Relaxed surfaces of BiSbTe (Pnma)

Miller indices refer to the conventional cell with roughly a = 8.4 Å, b = 4.3 Å, c = 11.4 Å. A slab's termination, or an adsorbate's site, needn't be the most stable one. Unless it was free, the lattice is the bulk crystal's, which may come from another functional.

A (101) slab with Bi2Te4 beyond the crystal's formula (18 Bi, 16 Sb and 20 Te atoms), relaxed in r2SCAN+rVV10:
54
Lattice="8.5315 0 0 0 13.9076 0 0 0 32.8354" pbc="T T F"
Bi 7.465 0.258 8.323
Te 1.117 1.753 9.368
Te 5.283 1.755 9.366
Te 3.204 11.925 10.137
Bi 7.466 3.855 10.237
Te 7.465 11.835 10.193
Bi 3.199 4.292 10.383
Te 1.009 6.007 11.298
Te 5.39 6.007 11.299
Bi 1.151 12.713 12.043
Bi 5.25 12.712 12.052
Sb 3.201 8.885 12.201
Sb 7.464 8.83 12.301
Sb 7.465 1.908 12.43
Sb 3.2 2.049 12.354
Sb 1.084 10.157 13.671
Sb 5.315 10.154 13.676
Bi 7.46 6.298 13.931
Bi 3.203 6.376 13.853
Sb 1.057 3.013 14.006
Sb 5.342 3.015 14.005
Te 3.198 12.876 14.797
Te 7.468 12.896 14.829
Te 1.08 6.905 15.939
Te 5.318 6.888 15.938
Bi 1.062 0.739 15.972
Bi 5.337 0.732 15.967
Te 3.214 3.249 16.898
Te 7.452 3.231 16.896
Bi 3.194 9.404 16.868
Bi 7.469 9.398 16.863
Te 1.064 11.148 18.006
Te 5.333 11.169 18.038
Sb 3.189 7.122 18.831
Sb 7.474 7.124 18.829
Bi 1.071 3.838 18.905
Bi 5.329 3.761 18.983
Sb 3.216 13.89 19.159
Sb 7.447 13.887 19.164
Sb 1.066 8.229 20.406
Sb 1.067 1.307 20.535
Sb 5.331 8.088 20.481
Sb 5.331 1.251 20.635
Bi 3.282 11.332 20.783
Bi 7.38 11.331 20.792
Te 3.142 4.129 21.537
Te 7.522 4.129 21.538
Bi 5.333 5.844 22.453
Bi 1.066 6.281 22.599
Te 1.067 12.209 22.642
Te 5.328 12.12 22.698
Te 3.249 8.381 23.469
Te 7.415 8.383 23.468
Bi 1.066 9.879 24.513

A (101) slab with Bi2Te2 beyond the crystal's formula (18 Bi, 16 Sb and 18 Te atoms), relaxed in r2SCAN+rVV10:
52
Lattice="4.2657 0 0 0 27.8153 0 0 0 32.8354" pbc="T T F"
Bi 3.199 27.565 8.297
Te 1.066 1.461 9.398
Te 3.199 11.866 9.989
Bi 3.199 4.088 10.302
Bi 3.199 18.061 10.309
Te 3.199 25.51 10.33
Te 1.066 19.861 11.218
Te 1.066 5.951 11.273
Bi 1.066 12.588 11.834
Sb 3.199 8.835 12.187
Sb 3.199 1.958 12.345
Sb 3.199 15.814 12.266
Bi 1.066 26.518 12.297
Sb 3.199 22.569 12.408
Sb 1.066 10.137 13.606
Sb 1.066 23.921 13.806
Bi 3.199 6.37 13.886
Sb 1.066 16.807 13.909
Sb 1.066 3.03 13.969
Bi 3.199 20.097 14.112
Te 3.199 12.818 14.745
Te 3.199 26.786 14.825
Bi 1.066 14.508 15.878
Bi 1.066 0.836 15.992
Te 1.066 6.886 15.974
Te 1.066 20.763 16.048
Bi 3.199 9.301 16.843
Te 3.199 17.188 16.788
Te 3.199 3.25 16.861
Bi 3.199 23.444 16.958
Te 1.066 11.166 18.011
Te 1.066 25.133 18.09
Bi 1.066 17.855 18.724
Bi 1.066 3.767 18.95
Sb 3.199 7.107 18.867
Sb 3.199 21.145 18.926
Sb 3.199 14.03 19.03
Sb 3.199 0 19.229
Sb 1.066 15.383 20.427
Sb 1.066 8.178 20.491
Bi 3.199 11.434 20.538
Sb 1.066 1.302 20.648
Sb 1.066 22.138 20.57
Bi 3.199 25.364 21.002
Te 3.199 4.186 21.562
Te 3.199 18.091 21.617
Bi 1.066 6.048 22.534
Te 1.066 12.442 22.506
Bi 1.066 19.891 22.526
Te 1.066 26.086 22.846
Te 3.199 8.675 23.438
Bi 1.066 10.387 24.538

A (101) slab with Sb4Te2 beyond the crystal's formula (8 Bi, 12 Sb and 10 Te atoms), relaxed in r2SCAN+rVV10:
30
Lattice="4.2657 0 0 0 13.9076 0 0 0 31.377" pbc="T T F"
Te 1.066 0.149 6.9
Sb 3.199 3.661 7.859
Sb 3.199 10.391 8.565
Bi 3.199 0.862 8.775
Sb 1.066 4.427 9.656
Sb 1.066 11.838 9.893
Te 3.199 8.321 10.541
Te 1.066 2.167 11.401
Bi 1.066 9.85 12.113
Bi 3.199 4.017 12.801
Te 3.199 12.28 12.894
Te 1.066 6.053 13.834
Sb 3.199 1.935 14.93
Sb 3.199 8.904 14.924
Bi 1.066 12.696 15.075
Bi 3.199 6.28 16.302
Sb 1.066 3.133 16.447
Sb 1.066 10.072 16.453
Te 3.199 12.923 17.543
Te 1.066 6.696 18.483
Bi 1.066 1.051 18.575
Bi 3.199 9.126 19.264
Te 3.199 2.901 19.976
Te 1.066 10.655 20.836
Sb 3.199 7.138 21.484
Sb 3.199 0.642 21.721
Bi 1.066 4.206 22.602
Sb 1.066 8.585 22.812
Sb 1.066 1.408 23.518
Te 3.199 4.919 24.477

A (101) slab with Bi2Te2 beyond the crystal's formula (10 Bi, 8 Sb and 10 Te atoms), relaxed in r2SCAN+rVV10:
28
Lattice="4.2657 0 0 0 13.9076 0 0 0 32.8354" pbc="T T F"
Bi 3.199 13.704 8.215
Te 1.066 1.522 9.314
Te 3.199 11.648 10.246
Bi 3.199 4.095 10.276
Te 1.066 5.935 11.317
Bi 1.066 12.616 12.217
Sb 3.199 1.942 12.276
Sb 3.199 8.72 12.327
Sb 1.066 10.051 13.757
Sb 1.066 2.99 13.92
Bi 3.199 6.253 13.975
Te 3.199 12.848 14.784
Bi 1.066 0.786 15.916
Te 1.066 6.893 16.013
Te 3.199 3.244 16.823
Bi 3.199 9.351 16.92
Te 1.066 11.196 18.052
Bi 1.066 3.884 18.86
Sb 3.199 7.146 18.916
Sb 3.199 0.085 19.078
Sb 1.066 1.417 20.509
Sb 1.066 8.194 20.559
Bi 3.199 11.428 20.619
Te 3.199 4.202 21.519
Bi 1.066 6.042 22.559
Te 1.066 12.397 22.589
Te 3.199 8.615 23.521
Bi 1.066 10.34 24.62

A (101) slab with Bi4Te6 beyond the crystal's formula (20 Bi, 16 Sb and 22 Te atoms), relaxed in r2SCAN+rVV10:
58
Lattice="8.5315 0 0 0 13.9076 0 0 0 31.0095" pbc="T T F"
Te 3.177 2.255 7.112
Te 7.487 2.252 7.113
Te 5.33 10.865 8.117
Bi 5.333 3.23 8.788
Bi 1.067 3.181 8.907
Te 3.218 6.536 9.057
Te 7.442 6.524 9.051
Bi 3.311 12.79 9.107
Bi 7.351 12.777 9.104
Te 5.337 0.605 10.431
Te 1.065 0.767 10.691
Bi 1.06 7.37 10.865
Bi 5.336 7.449 10.865
Sb 3.151 10.669 11.191
Sb 7.505 10.658 11.191
Sb 3.242 3.667 11.621
Sb 7.421 3.659 11.628
Sb 1.065 5.077 12.832
Sb 5.329 11.651 12.799
Sb 5.333 5.163 12.88
Sb 1.063 11.714 12.885
Bi 3.17 1.164 13.25
Bi 7.497 1.164 13.269
Te 3.179 7.758 13.764
Te 7.482 7.77 13.785
Bi 1.083 9.503 14.919
Bi 5.316 9.465 14.879
Te 1.08 1.809 15.238
Te 5.326 1.806 15.241
Te 3.205 12.101 15.769
Te 7.452 12.099 15.771
Bi 3.215 4.442 16.13
Bi 7.449 4.405 16.09
Te 1.05 6.138 17.225
Te 5.352 6.15 17.245
Bi 1.034 12.744 17.741
Bi 5.361 12.744 17.759
Sb 7.469 2.193 18.124
Sb 3.199 8.744 18.13
Sb 3.202 2.257 18.21
Sb 7.466 8.831 18.177
Sb 1.11 10.248 19.381
Sb 5.289 10.24 19.389
Sb 1.027 3.25 19.819
Sb 5.38 3.238 19.819
Bi 3.195 6.459 20.145
Bi 7.472 6.537 20.144
Te 7.467 13.141 20.318
Te 3.194 13.302 20.578
Bi 1.18 1.131 21.905
Bi 5.221 1.118 21.903
Te 1.089 7.384 21.959
Te 5.314 7.372 21.953
Bi 7.465 10.727 22.102
Bi 3.199 10.678 22.222
Te 3.202 3.043 22.892
Te 1.044 11.656 23.897
Te 5.355 11.653 23.897

A (101) slab with Bi4Te6 beyond the crystal's formula (20 Bi, 16 Sb and 22 Te atoms), relaxed in r2SCAN+rVV10:
58
Lattice="4.2657 0 0 0 27.8153 0 0 0 32.8354" pbc="T T F"
Te 3.199 20.893 8.034
Bi 3.199 27.629 8.294
Te 1.066 15.53 9.016
Te 1.066 1.448 9.427
Bi 1.066 21.807 9.787
Bi 3.199 17.375 9.877
Te 3.199 11.696 10.061
Bi 3.199 4.281 10.286
Te 3.199 25.509 10.311
Te 1.066 6.113 11.208
Te 1.066 19.497 11.615
Bi 1.066 12.658 11.813
Sb 3.199 8.939 12.224
Sb 3.199 15.631 12.244
Sb 3.199 2.078 12.301
Bi 1.066 26.514 12.271
Sb 3.199 22.633 12.49
Sb 1.066 10.204 13.667
Sb 1.066 16.76 13.8
Sb 1.066 3.1 13.935
Sb 1.066 23.963 13.888
Bi 3.199 6.443 13.957
Bi 3.199 20.077 14.008
Te 3.199 12.804 14.798
Te 3.199 26.832 14.801
Bi 1.066 0.846 15.946
Bi 1.066 14.594 15.874
Te 1.066 6.82 16.028
Te 1.066 20.854 16.039
Te 3.199 3.317 16.808
Te 3.199 17.098 16.796
Bi 3.199 9.29 16.889
Bi 3.199 23.358 16.962
Te 1.066 11.12 18.035
Te 1.066 25.148 18.037
Bi 1.066 17.874 18.827
Bi 1.066 3.693 18.878
Sb 3.199 7.036 18.9
Sb 3.199 13.989 18.948
Sb 3.199 21.192 19.036
Sb 3.199 27.748 19.168
Sb 1.066 15.318 20.346
Sb 1.066 8.059 20.534
Sb 1.066 1.198 20.612
Bi 3.199 11.438 20.564
Sb 1.066 22.321 20.592
Bi 3.199 25.294 21.023
Te 3.199 18.455 21.221
Te 3.199 4.024 21.627
Bi 1.066 5.856 22.549
Te 1.066 12.443 22.525
Te 1.066 26.256 22.774
Bi 3.199 16.145 23.049
Bi 1.066 20.576 22.958
Te 3.199 8.689 23.409
Te 3.199 22.422 23.819
Bi 1.066 10.323 24.542
Te 1.066 17.059 24.801

A (101) slab with Bi4Te6 beyond the crystal's formula (20 Bi, 16 Sb and 22 Te atoms), relaxed in r2SCAN+rVV10:
58
Lattice="4.2657 0 0 0 27.8153 0 0 0 32.8354" pbc="T T F"
Te 3.199 20.976 8.069
Bi 3.199 27.57 8.326
Te 1.066 15.613 8.99
Te 1.066 1.422 9.436
Bi 1.066 21.869 9.839
Bi 3.199 17.451 9.872
Te 3.199 11.707 9.995
Bi 3.199 4.208 10.301
Te 3.199 25.496 10.375
Te 1.066 6.061 11.202
Te 1.066 19.533 11.635
Bi 1.066 12.638 11.759
Sb 3.199 8.917 12.178
Sb 3.199 15.642 12.189
Sb 3.199 2.036 12.34
Bi 1.066 26.512 12.338
Sb 3.199 22.63 12.553
Sb 1.066 10.197 13.612
Sb 1.066 16.767 13.75
Bi 3.199 6.435 13.913
Sb 1.066 23.964 13.948
Sb 1.066 3.081 13.968
Bi 3.199 20.067 14.06
Te 3.199 12.81 14.737
Te 3.199 26.822 14.856
Bi 1.066 14.587 15.819
Bi 1.066 0.851 15.999
Te 1.066 6.826 15.99
Te 1.066 20.841 16.078
Te 3.199 3.31 16.846
Bi 3.199 9.286 16.836
Te 3.199 17.111 16.758
Bi 3.199 23.365 17.016
Te 1.066 11.13 17.98
Te 1.066 25.142 18.098
Bi 1.066 17.885 18.775
Bi 1.066 3.701 18.922
Sb 3.199 7.056 18.868
Sb 3.199 13.988 18.887
Sb 3.199 21.185 19.086
Sb 3.199 27.755 19.223
Sb 1.066 15.322 20.282
Sb 1.066 8.101 20.495
Bi 3.199 11.439 20.497
Sb 1.066 22.31 20.647
Sb 1.066 1.219 20.658
Bi 3.199 25.313 21.076
Te 3.199 18.418 21.2
Te 3.199 4.076 21.633
Bi 1.066 5.929 22.534
Te 1.066 12.456 22.46
Te 1.066 26.245 22.84
Bi 3.199 16.083 22.997
Bi 1.066 20.501 22.963
Te 3.199 8.715 23.4
Te 3.199 22.339 23.845
Bi 1.066 10.381 24.51
Te 1.066 16.975 24.766

A (101) slab with Bi6Te6 beyond the crystal's formula (22 Bi, 16 Sb and 22 Te atoms), relaxed in r2SCAN+rVV10:
60
Lattice="4.2657 0 0 0 27.8153 0 0 0 32.8354" pbc="T T F"
Bi 3.199 27.59 7.962
Te 3.199 7.335 8.102
Bi 3.199 13.428 8.264
Te 1.066 1.543 9.159
Te 1.066 15.217 9.324
Bi 1.066 8.145 9.912
Bi 3.199 3.959 10.048
Te 3.199 25.547 9.985
Bi 3.199 17.814 10.267
Te 3.199 11.506 10.414
Te 1.066 19.71 11.279
Te 1.066 5.639 11.569
Bi 1.066 26.493 11.946
Sb 3.199 1.849 12.067
Sb 3.199 22.591 12.157
Sb 3.199 15.758 12.348
Bi 1.066 12.583 12.365
Sb 3.199 8.661 12.671
Sb 1.066 23.958 13.556
Sb 1.066 2.865 13.755
Bi 3.199 20.165 13.847
Sb 1.066 10.081 14.005
Sb 1.066 16.868 13.961
Bi 3.199 6.144 14.256
Te 3.199 26.689 14.57
Te 3.199 12.856 14.897
Bi 1.066 0.653 15.739
Te 1.066 20.822 15.926
Bi 1.066 14.748 16.035
Te 1.066 6.938 16.235
Te 3.199 3.198 16.6
Bi 3.199 23.204 16.801
Te 3.199 17.129 16.91
Bi 3.199 9.484 17.097
Te 1.066 25.096 17.938
Te 1.066 11.263 18.265
Bi 1.066 3.993 18.579
Sb 3.199 0.056 18.831
Sb 3.199 21.084 18.874
Bi 1.066 17.787 18.989
Sb 3.199 7.271 19.081
Sb 3.199 13.994 19.279
Sb 1.066 1.476 20.164
Sb 1.066 22.193 20.487
Bi 3.199 25.369 20.47
Sb 1.066 15.36 20.678
Sb 1.066 8.288 20.768
Bi 3.199 11.459 20.89
Te 3.199 4.497 21.267
Te 3.199 18.241 21.557
Te 1.066 26.445 22.421
Bi 1.066 20.138 22.569
Bi 1.066 6.178 22.787
Bi 3.199 1.992 22.923
Te 1.066 12.405 22.85
Te 3.199 22.735 23.511
Te 3.199 8.593 23.676
Bi 1.066 24.523 24.571
Te 1.066 2.802 24.733
Bi 1.066 10.362 24.874

A (101) slab with Bi6Te6 beyond the crystal's formula (22 Bi, 16 Sb and 22 Te atoms), relaxed in r2SCAN+rVV10:
60
Lattice="4.2657 0 0 0 27.8153 0 0 0 32.8354" pbc="T T F"
Bi 3.199 27.61 7.931
Te 3.199 7.313 8.121
Bi 3.199 13.499 8.294
Te 1.066 1.69 8.939
Te 1.066 15.281 9.325
Bi 1.066 8.164 9.915
Bi 3.199 3.957 10.018
Te 3.199 25.613 10.005
Bi 3.199 17.827 10.269
Te 3.199 11.554 10.428
Te 1.066 19.724 11.252
Te 1.066 5.679 11.585
Bi 1.066 26.54 11.977
Sb 3.199 1.864 12.058
Sb 3.199 22.627 12.131
Bi 1.066 12.622 12.389
Sb 3.199 15.786 12.37
Sb 3.199 8.711 12.654
Sb 1.066 23.978 13.542
Sb 1.066 2.891 13.726
Bi 3.199 20.186 13.804
Sb 1.066 10.109 14.007
Sb 1.066 16.9 13.976
Bi 3.199 6.173 14.189
Te 3.199 26.718 14.589
Te 3.199 12.881 14.91
Bi 1.066 0.706 15.743
Te 1.066 20.815 15.891
Bi 1.066 14.776 16.048
Te 1.066 6.928 16.197
Te 3.199 3.208 16.638
Bi 3.199 23.175 16.787
Te 3.199 17.136 16.945
Bi 3.199 9.431 17.092
Te 1.066 25.071 17.925
Te 1.066 11.234 18.247
Bi 1.066 3.963 18.647
Sb 3.199 0.027 18.828
Sb 3.199 21.052 18.86
Bi 1.066 17.766 19.031
Sb 3.199 7.246 19.11
Sb 3.199 13.974 19.294
Sb 1.066 1.426 20.181
Bi 3.199 25.329 20.447
Sb 1.066 22.166 20.465
Sb 1.066 15.325 20.705
Sb 1.066 8.273 20.777
Bi 3.199 11.412 20.858
Te 3.199 4.457 21.25
Te 3.199 18.228 21.583
Te 1.066 26.398 22.408
Bi 1.066 20.125 22.567
Bi 1.066 6.18 22.817
Te 1.066 12.339 22.831
Bi 3.199 1.973 22.92
Te 3.199 22.671 23.51
Te 3.199 8.446 23.896
Bi 1.066 24.453 24.542
Te 1.066 2.824 24.714
Bi 1.066 10.342 24.905

A (111) slab (12 Bi, 12 Sb and 12 Te atoms), relaxed in r2SCAN+rVV10 with the first 12 atoms held:
36
Lattice="9.4172 0 0 1.9323 11.7217 0 0 0 24.3316" pbc="T T F"
Sb 5.301 11.475 10.827
Sb 9.043 5.773 10.882
Bi 6.308 3.024 10.999
Te 2.085 9.721 11.028
Bi 8.784 8.636 11.725
Te 5.828 7.035 12.116
Te 3.59 3.453 12.215
Bi 0.633 1.852 12.607
Te 7.332 0.766 13.304
Bi 3.109 7.464 13.333
Sb 9.791 4.715 13.45
Sb 6.049 10.735 13.504
Te 4.272 10.744 7.275
Sb 1.975 7.121 7.354
Sb 4.563 2.229 7.487
Bi 8.573 6.138 7.892
Bi 11.017 9.992 8.138
Te 7.845 8.877 8.493
Te 5.56 4.664 8.58
Bi 5.057 8.87 9.446
Sb 5.784 0.551 9.459
Bi 2.408 3.107 9.487
Te 9.065 2.002 9.731
Sb 2.408 6.075 9.973
Sb 7.009 4.413 14.359
Te 9.77 8.486 14.601
Bi 7.009 7.381 14.845
Bi 4.36 1.618 14.886
Sb 3.633 9.936 14.872
Te 1.573 1.61 15.839
Te 3.858 5.823 15.751
Bi 7.817 0.495 16.193
Bi 0.844 4.35 16.44
Sb 4.854 8.259 16.844
Sb 7.442 3.367 16.977
Te 7.077 11.465 17.057

A (001) slab (4 Bi, 4 Sb and 4 Te atoms), relaxed in r2SCAN+rVV10:
12
Lattice="4.2657 0 0 0 8.3957 0 0 0 27.7359" pbc="T T F"
Te 1.066 4.446 7.245
Bi 3.199 2.713 8.157
Sb 1.066 5.265 11.026
Sb 3.199 3.341 11.094
Te 3.199 7.944 12.736
Bi 1.066 1.482 13.739
Bi 1.066 5.68 13.997
Te 3.199 3.746 15
Sb 3.199 7.539 16.642
Sb 1.066 1.067 16.709
Bi 3.199 6.911 19.579
Te 1.066 0.248 20.491

A (211) slab (16 Bi, 16 Sb and 16 Te atoms), relaxed in r2SCAN+rVV10:
48
Lattice="11.8799 0 0 -3.0634 11.5711 0 0 0 25.8496" pbc="T T F"
Te 7.758 1.895 7.213
Sb 3.851 10.761 7.233
Bi 8.058 5.565 7.635
Bi 6.719 11.306 7.598
Te 8.379 8.475 7.893
Sb -0.367 3.073 8.474
Sb -1.075 5.772 8.743
Te 1.977 0.131 9.427
Bi 2.179 3.414 9.621
Bi 0.56 9.159 9.841
Te 6.363 5.1 9.94
Te 2.43 6.422 9.958
Sb 3.286 10.329 10.003
Sb 5.402 1.427 10.166
Bi 6.633 8.281 10.344
Bi 8.149 2.511 10.48
Te 6.869 11.443 10.512
Sb 10.058 5.778 11.525
Sb 9.272 8.543 11.575
Bi 1.903 0.333 12.347
Te 0.425 2.996 12.294
Bi 0.991 6.2 12.501
Te 0.964 9.311 12.761
Sb 4.671 1.333 12.915
Sb 4.146 4.146 12.935
Te 4.789 7.739 13.089
Bi 4.762 10.85 13.349
Bi 6.913 5.147 13.503
Te 8.392 2.483 13.555
Sb 8.361 8.507 14.274
Sb 7.575 11.272 14.325
Te -1.116 5.608 15.337
Bi 0.668 2.968 15.37
Bi -0.88 8.769 15.505
Sb 3.414 4.052 15.684
Sb 2.467 6.721 15.847
Te 2.454 0.38 15.91
Te 3.323 10.628 15.891
Bi 5.193 7.891 16.009
Bi 6.637 2.065 16.229
Te 6.839 5.348 16.423
Sb 6.828 11.279 17.106
Sb 9.184 2.407 17.375
Te 9.254 8.576 17.957
Bi -2.305 11.486 18.215
Bi -0.966 5.744 18.251
Te 1.059 3.584 18.637
Sb 1.902 6.289 18.617

A (213) slab (20 Bi, 20 Sb and 20 Te atoms), relaxed in r2SCAN+rVV10:
60
Lattice="11.9697 0 0 -2.8484 14.2655 0 0 0 25.9292" pbc="T T F"
Sb -0.313 12.783 7.398
Te 9.257 7.862 7.5
Bi 0.128 7.802 8.088
Sb 0.182 4.592 8.222
Te 3.511 9.404 8.238
Te -2.727 14.024 8.195
Bi 8.435 0.889 8.479
Sb 2.947 4.803 8.734
Bi 2.885 1.014 8.898
Bi 6.264 10.14 8.929
Te 5.847 1.791 9.419
Sb 0.219 10.754 9.405
Te 6.283 5.974 9.694
Sb 9.402 10.727 9.879
Bi 9.141 6.47 10.051
Te 5.867 12.79 10.234
Bi 3.335 7.353 10.307
Sb -0.087 2.994 10.57
Sb 9.024 2.816 10.654
Bi 2.75 13.096 10.882
Te 0.385 7.684 11.064
Bi 9.043 13.356 11.196
Te 3.196 3.998 11.575
Te -0.095 14.151 11.725
Sb 6.238 9.167 11.818
Sb 9.064 8.82 11.934
Bi 6.139 4.57 12.267
Te 2.941 10.643 12.569
Bi 0.202 5.044 12.698
Sb 8.945 1.003 12.909
Sb 6.065 0.879 13.02
Bi -0.01 11.104 13.231
Te 9.22 5.505 13.36
Bi 6.023 11.578 13.662
Sb 3.098 7.328 13.995
Sb 5.924 6.981 14.111
Te 0.287 1.997 14.205
Te 8.965 12.15 14.354
Bi 3.119 2.792 14.733
Te -0.193 8.465 14.865
Bi 9.411 3.053 15.047
Sb 3.138 13.332 15.276
Sb 0.279 13.154 15.359
Bi 8.827 8.795 15.622
Te 6.295 3.358 15.695
Bi 3.02 9.678 15.878
Sb 2.76 5.421 16.05
Te 5.879 10.174 16.235
Te 9.163 0.091 16.51
Sb -0.026 5.395 16.524
Bi 0.155 0.868 17.031
Bi 5.898 6.008 17.001
Sb 9.214 11.346 17.195
Bi 6.575 0.994 17.45
Te 2.919 2.124 17.734
Te 8.651 6.744 17.691
Sb 0.01 11.556 17.707
Bi 0.064 8.346 17.841
Te 2.905 8.287 18.429
Sb 0.505 3.365 18.532

A (213) slab (20 Bi, 20 Sb and 20 Te atoms), relaxed in r2SCAN+rVV10:
60
Lattice="11.9697 0 0 -2.8484 14.2655 0 0 0 25.9292" pbc="T T F"
Sb -0.35 12.849 7.385
Te 9.223 7.905 7.491
Bi 0.091 7.836 8.084
Sb 0.148 4.627 8.232
Te -2.75 14.079 8.228
Te 3.48 9.478 8.257
Bi 8.429 0.892 8.495
Sb 2.913 4.862 8.669
Bi 2.828 1.063 8.939
Bi 6.245 10.147 8.931
Te 5.835 1.77 9.435
Sb 0.187 10.809 9.372
Te 6.251 5.989 9.649
Sb 9.376 10.763 9.867
Bi 9.102 6.481 10.025
Bi 3.305 7.383 10.291
Te 5.855 12.791 10.252
Sb -0.103 3.027 10.588
Sb 9.009 2.834 10.656
Bi 2.745 13.076 10.881
Te 0.378 7.72 11.058
Bi 9.041 13.34 11.28
Te 3.174 4.027 11.553
Te -0.097 14.151 11.745
Sb 6.237 9.179 11.837
Sb 9.063 8.834 11.911
Bi 6.09 4.561 12.21
Te 2.949 10.623 12.593
Bi 0.164 5.1 12.701
Sb 8.944 1.02 12.91
Sb 6.066 0.862 13.019
Bi 0.028 11.048 13.228
Te 9.213 5.526 13.336
Bi 6.072 11.588 13.719
Sb 3.098 7.315 14.018
Sb 5.925 6.969 14.092
Te 0.289 1.997 14.184
Te 8.988 12.121 14.377
Bi 3.121 2.808 14.649
Te -0.186 8.428 14.872
Bi 9.417 3.073 15.048
Sb 0.295 13.122 15.341
Sb 3.153 13.314 15.273
Bi 8.856 8.765 15.638
Te 6.307 3.357 15.678
Bi 3.06 9.667 15.904
Sb 2.786 5.385 16.063
Te 5.911 10.16 16.28
Te 9.175 0.112 16.495
Sb 0.005 5.34 16.557
Bi 0.212 0.82 16.99
Bi 5.917 6.001 16.998
Sb 9.249 11.286 17.26
Bi 6.581 0.991 17.434
Te 2.943 2.069 17.701
Te 8.682 6.67 17.673
Sb 0.044 11.521 17.697
Bi 0.101 8.313 17.845
Te 2.939 8.243 18.438
Sb 0.542 3.299 18.544

A (102) slab (12 Bi, 12 Sb and 12 Te atoms), relaxed in r2SCAN+rVV10 with the first 20 atoms held:
36
Lattice="4.2657 0 0 0 20.1218 0 0 0 30.9509" pbc="T T F"
Bi 1.066 8.968 11.784
Te 3.199 11.596 11.856
Sb 3.199 15.863 12.562
Bi 3.199 0.321 12.717
Bi 1.066 12.795 13.607
Sb 1.066 17.374 13.762
Te 1.066 1.52 14.468
Bi 3.199 4.147 14.54
Te 1.066 6.229 14.955
Sb 3.199 9.212 15.016
Sb 1.066 10.909 15.935
Te 3.199 13.893 15.995
Bi 1.066 15.975 16.411
Te 3.199 18.602 16.482
Sb 3.199 2.747 17.189
Bi 3.199 7.327 17.344
Bi 1.066 19.801 18.234
Sb 1.066 4.259 18.389
Te 1.066 8.526 19.095
Bi 3.199 11.153 19.167
Te 3.199 4.113 7.262
Bi 1.066 5.511 8.669
Bi 3.199 17.249 9.952
Te 1.066 19.267 10.227
Sb 3.199 2.166 10.343
Te 3.199 7.134 11.009
Sb 1.066 3.892 11.224
Sb 3.199 16.393 19.86
Te 1.066 13.194 19.957
Sb 1.066 18.126 20.686
Te 3.199 0.902 20.757
Bi 1.066 2.915 21.02
Sb 3.199 10.043 21.911
Sb 1.066 11.9 22.546
Bi 3.199 14.914 22.489
Te 1.066 16.272 23.914

A (012) slab (16 Bi, 16 Sb and 16 Te atoms), relaxed in r2SCAN+rVV10 with the first 18 atoms held:
48
Lattice="8.3957 0 0 0 13.99 0 0 0 27.4948" pbc="T T F"
Bi 2.946 9.609 11.455
Sb 0.961 6.278 11.583
Sb 5.159 13.406 11.685
Bi 7.143 10.075 11.813
Te 3.485 3.714 12.301
Te 4.911 7.674 12.657
Bi 1.252 1.314 13.145
Sb 3.237 11.972 13.273
Sb 7.434 5.111 13.376
Bi 5.45 1.779 13.503
Te 0.713 9.409 13.992
Te 7.682 13.369 14.347
Bi 2.946 7.008 14.836
Sb 0.961 3.677 14.963
Sb 5.159 10.805 15.066
Bi 7.143 7.474 15.194
Te 3.485 1.113 15.682
Te 4.911 5.073 16.038
Te 0.752 0.862 7.22
Te 7.501 4.938 7.688
Sb 4.807 2.21 8.146
Te 3.167 6.16 8.262
Bi 2.4 12.561 8.365
Sb 1.755 8.61 8.755
Bi 6.993 0.298 8.997
Bi 1.241 4.148 9.481
Te 4.934 10.588 9.5
Bi 5.392 4.592 9.824
Sb 7.636 7.769 9.864
Sb 3.19 0.816 10.081
Te 0.736 12.159 10.76
Te 7.592 2.288 11.149
Bi 1.398 12.815 16.408
Sb 7.379 2.414 16.72
Sb 3.567 9.169 16.762
Bi 5.554 13.247 17.022
Te 0.748 6.33 17.191
Te 7.705 10.742 17.556
Sb 0.97 1.092 18.308
Sb 5.566 7.992 18.443
Bi 3.775 4.256 18.551
Bi 1.528 8.515 18.887
Bi 6.78 4.178 19.084
Te 3.648 12.182 19.1
Sb 7.284 13.802 19.695
Bi 5.938 10.545 19.896
Sb 3.661 6.764 20.141
Te 6.271 2.012 20.974

A (014) slab (20 Bi, 20 Sb and 20 Te atoms), relaxed in r2SCAN+rVV10 with the first 24 atoms held:
60
Lattice="8.3957 0 0 0 20.349 0 0 0 27.736" pbc="T T F"
Bi 1.252 11.187 11.879
Te 3.485 13.731 11.88
Sb 0.961 16.388 12.054
Sb 5.159 6.305 12.195
Te 7.682 8.962 12.369
Bi 5.45 11.507 12.371
Te 0.713 1.769 13.042
Bi 2.946 19.573 13.041
Sb 3.237 4.425 13.216
Sb 7.434 14.692 13.358
Te 4.911 17.348 13.532
Bi 7.143 19.893 13.533
Bi 1.252 7.61 14.203
Te 3.485 10.155 14.204
Sb 0.961 12.811 14.378
Sb 5.159 2.729 14.52
Te 7.682 5.385 14.694
Bi 5.45 7.93 14.695
Bi 2.946 15.996 15.365
Te 0.713 18.541 15.367
Sb 3.237 0.848 15.541
Sb 7.434 11.115 15.682
Te 4.911 13.771 15.856
Bi 7.143 16.316 15.857
Bi 1.369 18.221 7.528
Te 7.765 16.167 7.858
Bi 2.767 6.349 8.669
Sb 7.11 1.255 8.896
Te 4.769 4.258 8.89
Te 3.458 17.164 9.27
Bi 1.443 14.872 9.559
Sb 0.841 19.991 9.848
Sb 5.059 9.938 9.952
Te 7.573 12.599 10.031
Te 0.829 5.38 10.633
Bi 2.869 2.884 10.718
Bi 5.845 15.041 10.664
Sb 3.259 8.068 11.028
Te 5.042 0.644 11.07
Bi 7.158 3.164 11.114
Sb 7.376 18.194 11.061
Bi 1.269 4.009 16.609
Te 3.354 6.484 16.661
Sb 1.039 9.328 16.652
Sb 5.212 19.494 16.702
Bi 5.545 4.245 17.032
Te 7.592 1.794 17.12
Bi 3.086 12.326 17.828
Te 0.891 14.929 17.757
Sb 3.263 17.744 17.834
Sb 7.61 7.523 17.904
Bi 7.134 12.751 18.149
Te 5.102 10.084 18.273
Sb 1.353 5.899 18.846
Te 3.655 2.868 18.863
Sb 5.23 16.068 18.931
Bi 5.68 0.8 19.096
Sb 3.14 14.464 19.843
Te 0.655 11.426 20.004
Bi 7.111 9.293 20.239
